Relaxed point defects in LaMgAl4 (F-43m)

Each is one defect in a periodic cell, named by the atoms that it adds and removes. Nearby atoms may have rearranged, and its site needn't be the most stable one. Unless it was free, the lattice is the bulk crystal's, which may come from another functional.

One La vacancy (Al32La7Mg8), relaxed in r2SCAN:
47
Lattice="-7.9389 0 7.9389 0 -7.9389 7.9389 15.8777 15.8777 -15.8777" pbc="T T T"
Mg 14.275 14.275 -14.275
La 15.803 11.908 -11.908
La 11.908 15.803 -11.908
Al 10.911 10.911 -10.911
Al 12.906 12.906 -10.911
Mg 14.275 9.542 -9.542
Mg 9.542 14.275 -9.542
Al 10.929 8.934 -8.934
Al 8.934 10.929 -8.934
La 11.908 11.908 -8.013
La 7.939 7.939 -7.939
Al 10.929 6.943 -6.943
Al 12.874 8.963 -6.914
Al 6.943 10.929 -6.943
Al 8.963 12.874 -6.914
Mg 5.913 5.913 -5.913
Mg 9.965 9.965 -5.913
Al 10.911 4.967 -4.967
Al 4.967 10.911 -4.967
Al 8.934 6.943 -4.949
Al 6.943 8.934 -4.949
La 8.013 3.969 -3.969
La 3.969 8.013 -3.969
Al 2.988 2.988 -2.988
Al 4.951 4.951 -2.988
Al 6.914 6.914 -3.004
Al 8.963 8.963 -3.004
Mg 5.913 2.026 -2.026
Mg 2.026 5.913 -2.026
Al 3.004 1.025 -1.025
Al 1.025 3.004 -1.025
Al 6.914 4.935 -1.025
Al 4.935 6.914 -1.025
La 3.969 3.969 0.074
Al 3.004 -1.025 1.025
Al 4.949 0.996 0.996
Al -1.025 3.004 1.025
Al 0.996 4.949 0.996
Mg 1.603 1.603 1.603
Al 2.988 -2.988 2.988
Al 1.025 -1.025 3.004
Al -1.025 1.025 3.004
Al -2.988 2.988 2.988
Al -0.996 -0.996 4.949
Al 0.996 0.996 4.949
Al -0.996 -2.99 6.943
Al -2.99 -0.996 6.943

One Mg vacancy (Al32La8Mg7), relaxed in r2SCAN:
47
Lattice="-7.9389 0 7.9389 0 -7.9389 7.9389 15.8777 15.8777 -15.8777" pbc="T T T"
Al 10.947 10.947 -10.866
Al 12.921 12.921 -10.895
La 7.957 7.957 -7.92
La 11.89 11.89 -7.92
Al 12.921 8.917 -6.961
Al 8.917 12.921 -6.961
Mg 9.924 9.924 -5.954
Mg 5.954 5.954 -5.906
Al 10.947 5.012 -4.931
Al 8.917 6.926 -4.948
Al 6.926 8.917 -4.948
Al 5.012 10.947 -4.931
La 11.89 7.957 -3.988
La 7.957 11.89 -3.988
Al 2.991 2.991 -2.957
Al 4.975 4.975 -2.964
Al 6.934 6.934 -2.964
Al 8.917 8.917 -2.957
Mg 5.954 2.033 -1.985
Mg 2.033 5.954 -1.985
Mg 9.875 5.954 -1.985
Mg 5.954 9.875 -1.985
Al 8.917 2.991 -1.012
Al 6.934 4.975 -1.005
Al 4.975 6.934 -1.005
Al 2.991 8.917 -1.012
La 0.096 0.096 0.096
La 3.873 3.873 0.096
Al 5.012 0.962 0.962
Al 6.926 2.991 0.978
Al 0.962 5.012 0.962
Al 2.991 6.926 0.978
Mg 5.954 5.954 1.936
Al 2.991 -2.957 2.991
Al 0.962 -1.043 3.008
Al -1.043 0.962 3.008
Al -2.957 2.991 2.991
La 3.873 0.096 3.873
La 0.096 3.873 3.873
Al -1.013 -1.013 4.982
Al 0.962 0.962 5.012
Al 0.962 -4.931 6.896
Al -1.013 -2.957 6.926
Al -2.957 -1.013 6.926
Al -4.931 0.962 6.896
Al -1.043 -4.931 8.901
Al -4.931 -1.043 8.901

One Al vacancy (Al31La8Mg8), relaxed in r2SCAN:
47
Lattice="-7.9389 0 7.9389 0 -7.9389 7.9389 15.8777 15.8777 -15.8777" pbc="T T T"
La 15.626 11.918 -11.899
La 11.918 15.626 -11.899
La 11.918 11.918 -8.191
La 7.999 7.999 -7.879
Al 12.874 8.934 -6.944
Al 8.934 12.874 -6.944
Mg 9.996 9.996 -5.881
Al 8.917 6.933 -4.978
Al 6.933 8.917 -4.978
La 7.898 3.995 -3.944
La 3.995 7.898 -3.944
Al 4.941 4.941 -2.998
Al 8.934 8.934 -3.004
Al 6.969 6.969 -2.923
Mg 9.712 6.032 -1.906
Mg 6.032 9.712 -1.906
Al 8.917 2.961 -1.006
Al 6.969 5.016 -0.969
Al 5.016 6.969 -0.969
Al 2.961 8.917 -1.006
La 3.995 3.995 -0.041
La 0.094 0.094 0.094
Al 4.971 0.966 0.966
Al 6.933 2.961 0.978
Al 0.966 4.971 0.966
Al 2.961 6.933 0.978
Mg 6.032 6.032 1.773
Mg 2.031 2.031 2.031
Al 4.82 2.871 2.871
Al 2.871 4.82 2.871
Al 0.989 -1.04 2.996
Al -1.04 0.989 2.996
Al 2.871 2.871 4.82
Al -0.962 -0.962 5.035
Al 0.966 0.966 4.971
Mg 1.87 -2.035 5.903
Mg -2.035 1.87 5.903
Al 0.989 -4.943 6.899
Al -4.943 0.989 6.899
Al -0.962 -2.904 6.977
Al -2.904 -0.962 6.977
Al -1.04 -4.943 8.928
Al -4.943 -1.04 8.928
Mg -2.035 -2.035 9.809
Al -3.039 -4.999 10.879
Al -4.999 -3.039 10.879
Al -4.999 -4.999 12.838
